Relaxed structures from a DFT study of Al at the coincidence interface of Cu(111) with Ti(0001)

They can include metastable forms and reference structures, such as a clean host or a free molecule. Learned potentials proposed many of the starting structures, and made any amorphous part.

A periodic cell (Cu84Ti36), relaxed in r2SCAN with the first 21 atoms held:
120
Lattice="7.5846 4.379 0 -7.5846 4.379 0 0 0 23.9018" pbc="T T T"
Ti -0.795 1.485 19.975
Ti -3.324 2.944 19.976
Ti 1.733 2.944 19.976
Ti -5.852 4.404 19.991
Ti -0.795 4.404 19.991
Ti 4.261 4.404 19.991
Ti -3.324 5.864 19.975
Ti 1.733 5.864 19.975
Ti -0.795 7.323 19.976
Cu -2.06 2.221 22.222
Cu 0.474 2.211 22.222
Cu 2.997 2.221 22.222
Cu -3.33 4.401 22.222
Cu 1.727 4.401 22.222
Cu 6.783 4.401 22.222
Cu -2.054 6.59 22.222
Cu 0.469 6.6 22.222
Cu 3.002 6.59 22.222
Cu -5.852 4.404 22.43
Cu -0.795 4.404 22.43
Cu 4.261 4.404 22.43
Cu -0.794 1.487 0.445
Cu -3.322 5.866 0.445
Cu 1.734 5.866 0.445
Cu 1.735 1.506 0.485
Cu -4.569 3.666 0.486
Cu -2.075 3.667 0.486
Cu 0.487 3.666 0.486
Cu 2.982 3.667 0.486
Cu 5.544 3.666 0.486
Cu -0.793 5.885 0.485
Cu 4.263 5.885 0.485
Cu 0.454 8.046 0.486
Cu 0.469 0.76 2.534
Cu -0.793 2.945 2.534
Cu 4.264 2.945 2.534
Cu -4.583 5.138 2.534
Cu -2.059 5.139 2.534
Cu 0.473 5.138 2.534
Cu 2.998 5.138 2.534
Cu 5.529 5.138 2.534
Cu 1.736 7.324 2.534
Cu -3.321 2.947 2.553
Cu 1.736 2.947 2.553
Cu -0.793 7.326 2.553
Cu -2.053 2.218 4.604
Cu 0.471 2.219 4.603
Cu 3.004 2.218 4.604
Cu -5.846 4.409 4.599
Cu -3.318 4.412 4.603
Cu -0.79 4.409 4.599
Cu 1.739 4.412 4.604
Cu 4.266 4.409 4.599
Cu 6.795 4.412 4.604
Cu -2.056 6.598 4.603
Cu 0.476 6.597 4.604
Cu 3 6.598 4.603
Cu -0.788 1.493 6.673
Cu 1.736 1.491 6.663
Cu -4.577 3.685 6.663
Cu -2.05 3.679 6.663
Cu 0.479 3.685 6.663
Cu 3.007 3.678 6.663
Cu 5.536 3.685 6.663
Cu -3.316 5.872 6.673
Cu -0.792 5.87 6.663
Cu 1.74 5.872 6.673
Cu 4.265 5.87 6.664
Cu 0.478 8.057 6.663
Cu 0.473 0.741 8.73
Cu -3.314 2.953 8.726
Cu -0.765 2.96 8.732
Cu 1.743 2.953 8.726
Cu 4.291 2.96 8.732
Cu -2.055 5.121 8.73
Cu 3.001 5.12 8.73
Cu -4.596 5.158 8.732
Cu 0.46 5.157 8.732
Cu 5.516 5.157 8.732
Cu -0.785 7.332 8.726
Cu 1.763 7.339 8.732
Cu 0.54 2.132 10.803
Cu -1.996 2.32 10.81
Cu 3.06 2.321 10.811
Cu -3.421 4.416 10.805
Cu 1.636 4.416 10.805
Cu 6.692 4.416 10.806
Cu -1.988 6.511 10.803
Cu 3.068 6.511 10.804
Cu 0.532 6.699 10.81
Cu -5.841 4.412 10.883
Cu -0.784 4.412 10.883
Cu 4.272 4.412 10.883
Ti -5.029 2.98 13.091
Ti 0.029 2.98 13.09
Ti 5.085 2.979 13.091
Ti -7.487 4.394 13.095
Ti -2.432 4.393 13.094
Ti 2.625 4.394 13.095
Ti -5.031 5.819 13.094
Ti 0.024 5.821 13.093
Ti 5.081 5.821 13.093
Ti -0.795 1.485 15.312
Ti -3.326 2.939 15.316
Ti 1.731 2.939 15.316
Ti -3.322 5.864 15.312
Ti 1.733 5.862 15.312
Ti -0.797 7.319 15.316
Ti -5.85 4.399 15.361
Ti -0.794 4.399 15.36
Ti 4.263 4.399 15.36
Ti -2.482 1.474 17.747
Ti -5.009 2.948 17.748
Ti 0.047 2.948 17.747
Ti 5.103 2.948 17.747
Ti -7.525 4.401 17.747
Ti -2.468 4.4 17.746
Ti 2.588 4.4 17.746
Ti -5.01 5.853 17.748
Ti 0.046 5.853 17.746

A slab (AlCu83Ti36, net moment 9.8 μB), relaxed in r2SCAN with the first 21 atoms held:
120
Lattice="7.5846 4.379 0 -7.5846 4.379 0 0 0 34.55" pbc="T T F"
Ti -0.796 1.485 13.37
Ti -3.325 2.944 13.371
Ti 1.732 2.944 13.371
Ti -5.853 4.404 13.387
Ti -0.796 4.404 13.387
Ti 4.26 4.404 13.387
Ti -3.324 5.863 13.37
Ti 1.732 5.863 13.37
Ti -0.796 7.323 13.371
Cu -2.06 2.221 15.617
Cu 0.474 2.211 15.617
Cu 2.997 2.221 15.617
Cu -3.33 4.401 15.617
Cu 1.726 4.401 15.617
Cu 6.783 4.401 15.617
Cu -2.054 6.59 15.617
Cu 0.468 6.6 15.617
Cu 3.002 6.59 15.617
Cu -5.853 4.404 15.825
Cu -0.796 4.404 15.825
Cu 4.26 4.404 15.825
Ti -2.478 1.482 6.497
Ti -5.006 2.935 6.494
Ti 0.05 2.935 6.493
Ti -7.539 4.398 6.497
Ti -2.483 4.399 6.497
Ti 2.574 4.398 6.497
Ti -5.006 5.861 6.497
Ti 0.05 5.86 6.497
Ti -2.478 7.314 6.493
Ti -0.793 1.481 8.697
Ti -3.324 2.939 8.697
Ti 1.732 2.938 8.697
Ti -5.849 4.397 8.691
Ti -0.793 4.397 8.691
Ti 4.264 4.397 8.691
Ti -3.321 5.861 8.697
Ti 1.735 5.86 8.697
Ti -0.796 7.318 8.697
Ti -2.491 1.467 11.146
Ti -5.018 2.958 11.146
Ti 0.039 2.959 11.145
Ti 5.095 2.958 11.145
Ti -7.519 4.401 11.146
Ti -2.462 4.401 11.146
Ti 2.594 4.401 11.146
Ti -5.019 5.846 11.146
Ti 0.037 5.845 11.146
Cu -0.792 1.487 17.744
Cu -3.319 5.866 17.744
Cu 1.736 5.865 17.744
Cu 1.736 1.506 17.785
Cu -4.568 3.666 17.784
Cu -2.073 3.667 17.786
Cu 0.488 3.666 17.784
Cu 2.984 3.666 17.786
Cu 5.545 3.666 17.784
Cu -0.791 5.885 17.784
Cu 4.264 5.885 17.784
Cu 0.456 8.046 17.787
Cu 0.47 0.759 19.835
Cu -0.792 2.944 19.835
Cu 4.266 2.944 19.835
Cu -4.581 5.138 19.834
Cu -2.056 5.138 19.835
Cu 0.474 5.137 19.835
Cu 2.999 5.136 19.835
Cu 5.53 5.138 19.835
Cu 1.737 7.322 19.835
Cu -3.32 2.947 19.852
Cu 1.736 2.947 19.852
Cu -0.791 7.326 19.852
Cu -2.055 2.218 21.907
Cu 0.471 2.217 21.905
Cu 3.004 2.217 21.905
Cu -5.847 4.407 21.898
Cu -3.318 4.409 21.905
Cu -0.791 4.407 21.905
Cu 1.737 4.406 21.907
Cu 4.266 4.407 21.905
Cu 6.793 4.409 21.906
Cu -2.054 6.597 21.906
Cu 0.475 6.594 21.906
Cu 3.001 6.594 21.905
Cu -0.796 1.489 23.971
Cu 1.736 1.488 23.963
Cu -4.584 3.676 23.963
Cu -2.057 3.678 23.974
Cu 0.471 3.675 23.973
Cu 3.001 3.675 23.974
Cu 5.529 3.678 23.974
Cu -3.316 5.868 23.971
Cu -0.79 5.865 23.974
Cu 1.736 5.861 23.971
Cu 4.263 5.865 23.973
Cu 0.471 8.055 23.964
Cu 0.48 0.758 26.024
Cu -3.318 2.95 26.03
Cu -0.788 2.948 26.035
Cu 1.74 2.947 26.03
Cu 4.269 2.948 26.036
Cu -4.583 5.137 26.023
Cu -2.053 5.139 26.037
Cu 0.478 5.139 26.035
Cu 3.003 5.138 26.036
Cu 5.534 5.139 26.036
Cu -0.786 7.329 26.031
Cu 1.741 7.331 26.024
Cu -2.051 2.22 28.074
Cu 0.475 2.224 28.087
Cu 3.008 2.223 28.088
Cu -3.31 4.41 28.088
Cu -0.787 4.409 28.074
Cu 1.742 4.408 28.074
Cu 4.27 4.409 28.074
Cu 6.793 4.409 28.088
Cu -2.05 6.599 28.077
Cu 0.475 6.594 28.088
Cu 3.008 6.595 28.088
Al -5.843 4.409 28.216

A slab (AlCu83Ti36, net moment 9.8 μB), relaxed in r2SCAN with the first 21 atoms held:
120
Lattice="7.5846 4.379 0 -7.5846 4.379 0 0 0 34.55" pbc="T T F"
Ti -0.796 1.485 13.37
Ti -3.325 2.944 13.371
Ti 1.732 2.944 13.371
Ti -5.853 4.404 13.387
Ti -0.796 4.404 13.387
Ti 4.26 4.404 13.387
Ti -3.324 5.863 13.37
Ti 1.732 5.863 13.37
Ti -0.796 7.323 13.371
Cu -2.06 2.221 15.617
Cu 0.474 2.211 15.617
Cu 2.997 2.221 15.617
Cu -3.33 4.401 15.617
Cu 1.726 4.401 15.617
Cu 6.783 4.401 15.617
Cu -2.054 6.59 15.617
Cu 0.468 6.6 15.617
Cu 3.002 6.59 15.617
Cu -5.853 4.404 15.825
Cu -0.796 4.404 15.825
Cu 4.26 4.404 15.825
Ti 0.039 0.039 6.497
Ti -2.485 1.502 6.497
Ti 2.571 1.501 6.497
Ti -5.014 2.955 6.493
Ti 0.043 2.955 6.492
Ti 5.1 2.955 6.493
Ti -2.49 4.418 6.497
Ti 2.566 4.418 6.497
Ti 0.043 5.88 6.497
Ti -0.799 1.498 8.697
Ti -3.331 2.955 8.697
Ti 1.725 2.955 8.697
Ti -5.856 4.414 8.692
Ti -0.799 4.414 8.691
Ti 4.258 4.414 8.691
Ti -3.327 5.878 8.697
Ti 1.729 5.878 8.697
Ti -0.803 7.334 8.697
Ti -2.492 1.473 11.146
Ti -5.02 2.964 11.146
Ti 0.037 2.964 11.145
Ti 5.093 2.964 11.146
Ti -7.521 4.407 11.146
Ti -2.465 4.407 11.146
Ti 2.591 4.407 11.146
Ti -5.021 5.852 11.146
Ti 0.035 5.852 11.146
Cu -0.792 1.487 17.743
Cu -3.32 5.865 17.744
Cu 1.736 5.866 17.743
Cu 1.736 1.506 17.784
Cu -4.569 3.667 17.785
Cu -2.073 3.667 17.786
Cu 0.488 3.667 17.784
Cu 2.983 3.667 17.786
Cu 5.544 3.666 17.785
Cu -0.792 5.884 17.784
Cu 4.265 5.885 17.784
Cu 0.455 8.046 17.787
Cu 0.471 0.759 19.835
Cu -0.791 2.945 19.832
Cu 4.266 2.945 19.835
Cu -4.583 5.139 19.835
Cu -2.057 5.138 19.835
Cu 0.476 5.138 19.835
Cu 3.001 5.139 19.835
Cu 5.532 5.138 19.835
Cu 1.738 7.323 19.835
Cu -3.319 2.948 19.853
Cu 1.737 2.948 19.853
Cu -0.791 7.325 19.853
Cu -2.052 2.218 21.905
Cu 0.472 2.218 21.904
Cu 3.002 2.22 21.907
Cu -5.849 4.409 21.902
Cu -3.322 4.412 21.905
Cu -0.79 4.407 21.9
Cu 1.742 4.412 21.906
Cu 4.27 4.408 21.903
Cu 6.795 4.406 21.905
Cu -2.056 6.594 21.907
Cu 0.476 6.594 21.907
Cu 3.003 6.599 21.907
Cu -0.792 1.479 23.97
Cu 1.737 1.487 23.972
Cu -4.589 3.681 23.973
Cu -2.063 3.681 23.968
Cu 0.479 3.681 23.967
Cu 3.005 3.681 23.973
Cu 5.529 3.671 23.973
Cu -3.325 5.87 23.975
Cu -0.792 5.867 23.972
Cu 1.742 5.869 23.975
Cu 4.264 5.866 23.971
Cu 0.472 8.05 23.973
Cu 0.481 0.75 26.04
Cu -3.33 2.949 26.041
Cu 1.753 2.949 26.04
Cu 4.268 2.948 26.039
Cu -4.58 5.138 26.041
Cu -2.058 5.149 26.04
Cu 3.003 5.138 26.041
Cu 5.525 5.128 26.041
Cu 0.482 5.15 26.04
Cu -0.789 7.329 26.041
Cu 1.739 7.329 26.039
Al -0.788 2.95 26.06
Cu -2.058 2.216 28.116
Cu 0.482 2.216 28.116
Cu 3.009 2.216 28.087
Cu -5.838 4.407 28.087
Cu -3.314 4.408 28.092
Cu -0.788 4.417 28.116
Cu 1.737 4.408 28.091
Cu 4.261 4.406 28.086
Cu 6.796 4.412 28.091
Cu -2.052 6.606 28.087
Cu 0.475 6.606 28.087
Cu 2.998 6.594 28.087

A slab (AlCu84Ti36, net moment 8.4 μB), relaxed in r2SCAN with the first 21 atoms held:
121
Lattice="7.5846 4.379 0 -7.5846 4.379 0 0 0 34.55" pbc="T T F"
Ti -0.796 1.485 13.37
Ti -3.325 2.944 13.371
Ti 1.732 2.944 13.371
Ti -5.853 4.404 13.387
Ti -0.796 4.404 13.387
Ti 4.26 4.404 13.387
Ti -3.324 5.863 13.37
Ti 1.732 5.863 13.37
Ti -0.796 7.323 13.371
Cu -2.06 2.221 15.617
Cu 0.474 2.211 15.617
Cu 2.997 2.221 15.617
Cu -3.33 4.401 15.617
Cu 1.726 4.401 15.617
Cu 6.783 4.401 15.617
Cu -2.054 6.59 15.617
Cu 0.468 6.6 15.617
Cu 3.002 6.59 15.617
Cu -5.853 4.404 15.825
Cu -0.796 4.404 15.825
Cu 4.26 4.404 15.825
Al 0.307 2.885 4.611
Ti 0.045 0.125 6.377
Ti -2.411 1.528 6.391
Ti 2.494 1.552 6.375
Ti -2.424 4.385 6.393
Ti 2.489 4.353 6.376
Ti 0.047 5.795 6.382
Ti -5.006 2.949 6.613
Ti 5.11 2.95 6.566
Ti 0.039 2.953 7.005
Ti -3.201 2.952 8.694
Ti -5.912 4.517 8.691
Ti 4.202 4.502 8.659
Ti -3.384 5.783 8.665
Ti 1.672 5.762 8.693
Ti -0.684 7.333 8.662
Ti -0.887 1.335 8.828
Ti 1.904 2.951 8.84
Ti -0.888 4.57 8.816
Ti -5.018 2.96 11.111
Ti 0.033 2.964 11.09
Ti 5.096 2.96 11.093
Ti -2.504 1.466 11.161
Ti -7.511 4.391 11.158
Ti -2.472 4.407 11.161
Ti 2.604 4.415 11.158
Ti -5.009 5.835 11.158
Ti 0.042 5.857 11.159
Cu -0.792 1.487 17.744
Cu -3.32 5.865 17.744
Cu 1.736 5.865 17.744
Cu 1.736 1.506 17.785
Cu -4.568 3.666 17.784
Cu -2.073 3.667 17.786
Cu 0.488 3.666 17.785
Cu 2.984 3.667 17.787
Cu 5.544 3.666 17.784
Cu -0.792 5.885 17.785
Cu 4.264 5.885 17.785
Cu 0.455 8.046 17.786
Cu 0.47 0.758 19.836
Cu -0.792 2.943 19.836
Cu 4.265 2.943 19.836
Cu -4.582 5.137 19.836
Cu -2.058 5.137 19.836
Cu 0.474 5.137 19.836
Cu 2.998 5.137 19.836
Cu 5.531 5.137 19.835
Cu 1.737 7.322 19.836
Cu -3.32 2.947 19.853
Cu 1.736 2.947 19.854
Cu -0.792 7.326 19.854
Cu -2.055 2.215 21.907
Cu 0.47 2.216 21.907
Cu 3.001 2.215 21.907
Cu -5.849 4.406 21.902
Cu -3.321 4.407 21.907
Cu -0.793 4.406 21.902
Cu 1.736 4.407 21.907
Cu 4.264 4.405 21.902
Cu 6.792 4.407 21.907
Cu -2.058 6.594 21.907
Cu 0.473 6.594 21.907
Cu 2.999 6.595 21.907
Cu -0.789 1.488 23.973
Cu 1.738 1.488 23.971
Cu -4.582 3.678 23.971
Cu -2.054 3.677 23.971
Cu 0.474 3.678 23.971
Cu 3.003 3.677 23.971
Cu 5.531 3.678 23.971
Cu -3.318 5.867 23.973
Cu -0.79 5.867 23.971
Cu 1.739 5.867 23.973
Cu 4.267 5.867 23.971
Cu 0.474 8.056 23.971
Cu 0.478 0.76 26.031
Cu -3.315 2.949 26.03
Cu -0.787 2.949 26.031
Cu 1.741 2.949 26.03
Cu 4.27 2.949 26.03
Cu -4.579 5.139 26.031
Cu -2.051 5.139 26.031
Cu 0.477 5.139 26.03
Cu 3.006 5.139 26.031
Cu 5.534 5.139 26.03
Cu -0.787 7.328 26.03
Cu 1.742 7.328 26.031
Cu -2.051 2.219 28.072
Cu 0.477 2.219 28.073
Cu 3.005 2.219 28.072
Cu -5.843 4.409 28.072
Cu -3.315 4.409 28.073
Cu -0.787 4.409 28.072
Cu 1.741 4.409 28.073
Cu 4.269 4.409 28.072
Cu 6.798 4.409 28.073
Cu -2.051 6.598 28.073
Cu 0.477 6.598 28.072
Cu 3.005 6.598 28.073

A slab (AlCu84Ti36, net moment 8.3 μB), relaxed in r2SCAN with the first 21 atoms held:
121
Lattice="7.5846 4.379 0 -7.5846 4.379 0 0 0 34.55" pbc="T T F"
Ti -0.796 1.485 13.37
Ti -3.325 2.944 13.371
Ti 1.732 2.944 13.371
Ti -5.853 4.404 13.387
Ti -0.796 4.404 13.387
Ti 4.26 4.404 13.387
Ti -3.324 5.863 13.37
Ti 1.732 5.863 13.37
Ti -0.796 7.323 13.371
Cu -2.06 2.221 15.617
Cu 0.474 2.211 15.617
Cu 2.997 2.221 15.617
Cu -3.33 4.401 15.617
Cu 1.726 4.401 15.617
Cu 6.783 4.401 15.617
Cu -2.054 6.59 15.617
Cu 0.468 6.6 15.617
Cu 3.002 6.59 15.617
Cu -5.853 4.404 15.825
Cu -0.796 4.404 15.825
Cu 4.26 4.404 15.825
Al 2.395 4.624 4.61
Ti 2.571 1.556 6.394
Ti 0.126 2.986 6.378
Ti 5.051 2.977 6.394
Ti 0.14 5.821 6.375
Ti 5.034 5.822 6.38
Ti 2.566 7.216 6.377
Ti 0.04 0.028 6.566
Ti -2.485 4.403 6.613
Ti 2.579 4.394 7.003
Ti -0.85 1.581 8.662
Ti -3.388 2.836 8.693
Ti -5.745 4.395 8.66
Ti -0.674 4.403 8.691
Ti -3.384 5.967 8.695
Ti -0.841 7.226 8.665
Ti 1.643 2.785 8.826
Ti 4.444 4.401 8.815
Ti 1.647 6.009 8.841
Ti -7.521 4.402 11.094
Ti -2.463 4.4 11.112
Ti 2.598 4.397 11.092
Ti -2.487 1.475 11.159
Ti -5.013 2.974 11.157
Ti 0.024 2.96 11.157
Ti 5.102 2.953 11.161
Ti -5.016 5.834 11.161
Ti 0.019 5.849 11.157
Cu -0.792 1.486 17.744
Cu -3.32 5.865 17.744
Cu 1.736 5.865 17.744
Cu 1.736 1.505 17.785
Cu -4.569 3.666 17.784
Cu -2.073 3.666 17.786
Cu 0.488 3.666 17.785
Cu 2.983 3.666 17.786
Cu 5.544 3.666 17.784
Cu -0.793 5.884 17.785
Cu 4.264 5.884 17.785
Cu 0.455 8.045 17.786
Cu 0.47 0.758 19.836
Cu -0.792 2.943 19.836
Cu 4.264 2.943 19.835
Cu -4.583 5.137 19.836
Cu -2.058 5.137 19.836
Cu 0.474 5.137 19.836
Cu 2.998 5.137 19.836
Cu 5.53 5.137 19.836
Cu 1.736 7.322 19.835
Cu -3.321 2.946 19.853
Cu 1.736 2.946 19.854
Cu -0.793 7.325 19.853
Cu -2.056 2.215 21.907
Cu 0.47 2.215 21.907
Cu 3.001 2.215 21.907
Cu -5.849 4.405 21.902
Cu -3.321 4.407 21.907
Cu -0.793 4.405 21.902
Cu 1.735 4.407 21.907
Cu 4.263 4.405 21.902
Cu 6.791 4.407 21.907
Cu -2.058 6.594 21.906
Cu 0.472 6.594 21.907
Cu 2.998 6.594 21.907
Cu -0.79 1.488 23.973
Cu 1.738 1.487 23.971
Cu -4.583 3.677 23.971
Cu -2.054 3.677 23.971
Cu 0.474 3.677 23.971
Cu 3.002 3.677 23.971
Cu 5.53 3.677 23.971
Cu -3.318 5.867 23.973
Cu -0.79 5.866 23.971
Cu 1.738 5.866 23.973
Cu 4.266 5.866 23.971
Cu 0.474 8.056 23.971
Cu 0.477 0.759 26.03
Cu -3.315 2.949 26.03
Cu -0.787 2.949 26.03
Cu 1.741 2.949 26.03
Cu 4.269 2.949 26.03
Cu -4.579 5.138 26.031
Cu -2.051 5.138 26.031
Cu 0.477 5.138 26.03
Cu 3.005 5.138 26.031
Cu 5.533 5.138 26.03
Cu -0.787 7.328 26.03
Cu 1.741 7.328 26.03
Cu -2.051 2.219 28.072
Cu 0.477 2.219 28.073
Cu 3.005 2.219 28.072
Cu -5.844 4.408 28.072
Cu -3.315 4.408 28.073
Cu -0.787 4.408 28.072
Cu 1.741 4.408 28.073
Cu 4.269 4.408 28.072
Cu 6.797 4.408 28.073
Cu -2.051 6.598 28.072
Cu 0.477 6.598 28.072
Cu 3.005 6.598 28.072

A slab (AlCu84Ti36, net moment 8.4 μB), relaxed in r2SCAN with the first 21 atoms held:
121
Lattice="7.5846 4.379 0 -7.5846 4.379 0 0 0 34.55" pbc="T T F"
Ti -0.796 1.485 13.37
Ti -3.325 2.944 13.371
Ti 1.732 2.944 13.371
Ti -5.853 4.404 13.387
Ti -0.796 4.404 13.387
Ti 4.26 4.404 13.387
Ti -3.324 5.863 13.37
Ti 1.732 5.863 13.37
Ti -0.796 7.323 13.371
Cu -2.06 2.221 15.617
Cu 0.474 2.211 15.617
Cu 2.997 2.221 15.617
Cu -3.33 4.401 15.617
Cu 1.726 4.401 15.617
Cu 6.783 4.401 15.617
Cu -2.054 6.59 15.617
Cu 0.468 6.6 15.617
Cu 3.002 6.59 15.617
Cu -5.853 4.404 15.825
Cu -0.796 4.404 15.825
Cu 4.26 4.404 15.825
Al -4.749 2.893 4.611
Ti -2.566 1.546 6.376
Ti -2.57 4.347 6.377
Ti -7.482 4.378 6.393
Ti 2.571 4.497 6.377
Ti -5.011 5.787 6.381
Ti 0.113 5.9 6.393
Ti 0.051 2.943 6.566
Ti -2.481 7.322 6.614
Ti -5.021 2.946 7.005
Ti -0.858 1.398 8.665
Ti 1.842 2.948 8.661
Ti -0.857 4.496 8.66
Ti 4.199 4.512 8.692
Ti -3.387 5.757 8.694
Ti -0.675 7.325 8.694
Ti -3.154 2.945 8.841
Ti -5.947 4.564 8.817
Ti 1.639 5.708 8.828
Ti -5.024 2.962 11.09
Ti 0.039 2.958 11.092
Ti 5.094 2.958 11.111
Ti -2.481 1.454 11.158
Ti -7.529 4.406 11.162
Ti -2.453 4.414 11.159
Ti 2.601 4.389 11.158
Ti 0.024 5.843 11.161
Ti -5.015 5.855 11.159
Cu -0.792 1.487 17.744
Cu -3.32 5.865 17.744
Cu 1.736 5.866 17.744
Cu 1.736 1.506 17.785
Cu -4.569 3.666 17.785
Cu -2.073 3.667 17.787
Cu 0.488 3.666 17.785
Cu 2.983 3.667 17.786
Cu 5.544 3.666 17.784
Cu -0.792 5.885 17.785
Cu 4.264 5.885 17.785
Cu 0.456 8.046 17.786
Cu 0.47 0.758 19.836
Cu -0.792 2.943 19.836
Cu 4.265 2.943 19.836
Cu -4.582 5.137 19.836
Cu -2.058 5.137 19.836
Cu 0.474 5.137 19.836
Cu 2.998 5.137 19.836
Cu 5.531 5.137 19.836
Cu 1.737 7.322 19.836
Cu -3.32 2.947 19.854
Cu 1.736 2.947 19.854
Cu -0.792 7.326 19.853
Cu -2.055 2.215 21.907
Cu 0.47 2.216 21.907
Cu 3.001 2.216 21.907
Cu -5.849 4.406 21.902
Cu -3.321 4.407 21.907
Cu -0.793 4.406 21.902
Cu 1.735 4.407 21.907
Cu 4.264 4.406 21.902
Cu 6.792 4.407 21.907
Cu -2.058 6.595 21.907
Cu 0.473 6.594 21.907
Cu 2.999 6.595 21.907
Cu -0.789 1.488 23.973
Cu 1.739 1.488 23.971
Cu -4.582 3.678 23.971
Cu -2.054 3.678 23.971
Cu 0.474 3.678 23.971
Cu 3.003 3.678 23.971
Cu 5.53 3.678 23.971
Cu -3.318 5.867 23.973
Cu -0.79 5.867 23.971
Cu 1.739 5.867 23.973
Cu 4.267 5.867 23.971
Cu 0.475 8.056 23.971
Cu 0.477 0.76 26.031
Cu -3.315 2.949 26.03
Cu -0.787 2.949 26.031
Cu 1.741 2.949 26.03
Cu 4.27 2.95 26.031
Cu -4.579 5.139 26.031
Cu -2.051 5.139 26.031
Cu 0.477 5.139 26.031
Cu 3.006 5.139 26.031
Cu 5.534 5.139 26.031
Cu -0.787 7.328 26.03
Cu 1.741 7.329 26.031
Cu -2.051 2.219 28.073
Cu 0.477 2.219 28.073
Cu 3.005 2.22 28.072
Cu -5.843 4.409 28.072
Cu -3.315 4.409 28.073
Cu -0.787 4.409 28.072
Cu 1.741 4.409 28.073
Cu 4.269 4.409 28.072
Cu 6.798 4.409 28.073
Cu -2.051 6.598 28.073
Cu 0.477 6.598 28.072
Cu 3.005 6.598 28.073

A slab (Cu84Ti36, net moment 9.8 μB), relaxed in r2SCAN with the first 21 atoms held:
120
Lattice="7.5846 4.379 0 -7.5846 4.379 0 0 0 34.55" pbc="T T F"
Ti -0.796 1.485 13.37
Ti -3.325 2.944 13.371
Ti 1.732 2.944 13.371
Ti -5.853 4.404 13.387
Ti -0.796 4.404 13.387
Ti 4.26 4.404 13.387
Ti -3.324 5.863 13.37
Ti 1.732 5.863 13.37
Ti -0.796 7.323 13.371
Cu -2.06 2.221 15.617
Cu 0.474 2.211 15.617
Cu 2.997 2.221 15.617
Cu -3.33 4.401 15.617
Cu 1.726 4.401 15.617
Cu 6.783 4.401 15.617
Cu -2.054 6.59 15.617
Cu 0.468 6.6 15.617
Cu 3.002 6.59 15.617
Cu -5.853 4.404 15.825
Cu -0.796 4.404 15.825
Cu 4.26 4.404 15.825
Ti 0.043 0.027 6.496
Ti -2.479 1.489 6.495
Ti 2.577 1.49 6.495
Ti -5.008 2.944 6.491
Ti 0.049 2.944 6.491
Ti -2.485 4.406 6.496
Ti 2.571 4.406 6.495
Ti 0.048 5.869 6.495
Ti -2.48 7.322 6.491
Ti -0.795 1.489 8.695
Ti -3.326 2.945 8.695
Ti 1.73 2.946 8.695
Ti -5.851 4.404 8.689
Ti -0.794 4.404 8.69
Ti 4.262 4.404 8.689
Ti -3.324 5.867 8.695
Ti 1.733 5.868 8.695
Ti -0.798 7.325 8.695
Ti -2.491 1.468 11.145
Ti -5.017 2.959 11.144
Ti 0.039 2.959 11.144
Ti 5.095 2.959 11.145
Ti -7.519 4.402 11.145
Ti -2.462 4.402 11.145
Ti 2.594 4.402 11.145
Ti -5.019 5.847 11.145
Ti 0.038 5.847 11.145
Cu -0.792 1.486 17.743
Cu -3.32 5.865 17.743
Cu 1.736 5.865 17.743
Cu 1.736 1.506 17.784
Cu -4.569 3.666 17.784
Cu -2.073 3.667 17.786
Cu 0.488 3.666 17.784
Cu 2.983 3.666 17.786
Cu 5.544 3.666 17.784
Cu -0.792 5.884 17.784
Cu 4.264 5.885 17.784
Cu 0.455 8.045 17.786
Cu 0.47 0.758 19.835
Cu -0.792 2.943 19.835
Cu 4.264 2.943 19.835
Cu -4.583 5.137 19.835
Cu -2.058 5.137 19.835
Cu 0.474 5.137 19.835
Cu 2.998 5.137 19.835
Cu 5.53 5.137 19.835
Cu 1.736 7.322 19.835
Cu -3.321 2.947 19.853
Cu 1.736 2.947 19.853
Cu -0.792 7.326 19.853
Cu -2.056 2.216 21.907
Cu 0.47 2.216 21.906
Cu 3.001 2.216 21.907
Cu -5.849 4.406 21.902
Cu -3.321 4.407 21.907
Cu -0.793 4.405 21.902
Cu 1.735 4.407 21.907
Cu 4.264 4.406 21.902
Cu 6.792 4.407 21.907
Cu -2.058 6.595 21.906
Cu 0.472 6.594 21.907
Cu 2.998 6.594 21.906
Cu -0.79 1.488 23.972
Cu 1.738 1.488 23.97
Cu -4.583 3.678 23.97
Cu -2.054 3.677 23.97
Cu 0.474 3.678 23.97
Cu 3.002 3.677 23.97
Cu 5.53 3.678 23.97
Cu -3.318 5.867 23.972
Cu -0.79 5.867 23.97
Cu 1.738 5.867 23.972
Cu 4.266 5.867 23.97
Cu 0.474 8.056 23.97
Cu 0.477 0.76 26.03
Cu -3.316 2.949 26.03
Cu -0.787 2.949 26.03
Cu 1.741 2.949 26.03
Cu 4.269 2.949 26.03
Cu -4.579 5.139 26.03
Cu -2.051 5.139 26.03
Cu 0.477 5.139 26.03
Cu 3.005 5.139 26.03
Cu 5.533 5.139 26.03
Cu -0.787 7.328 26.03
Cu 1.741 7.328 26.03
Cu -2.052 2.219 28.072
Cu 0.477 2.219 28.072
Cu 3.005 2.22 28.072
Cu -5.844 4.409 28.073
Cu -3.315 4.409 28.072
Cu -0.787 4.409 28.072
Cu 1.741 4.409 28.072
Cu 4.269 4.409 28.072
Cu 6.797 4.409 28.072
Cu -2.052 6.598 28.072
Cu 0.477 6.598 28.072
Cu 3.005 6.598 28.072
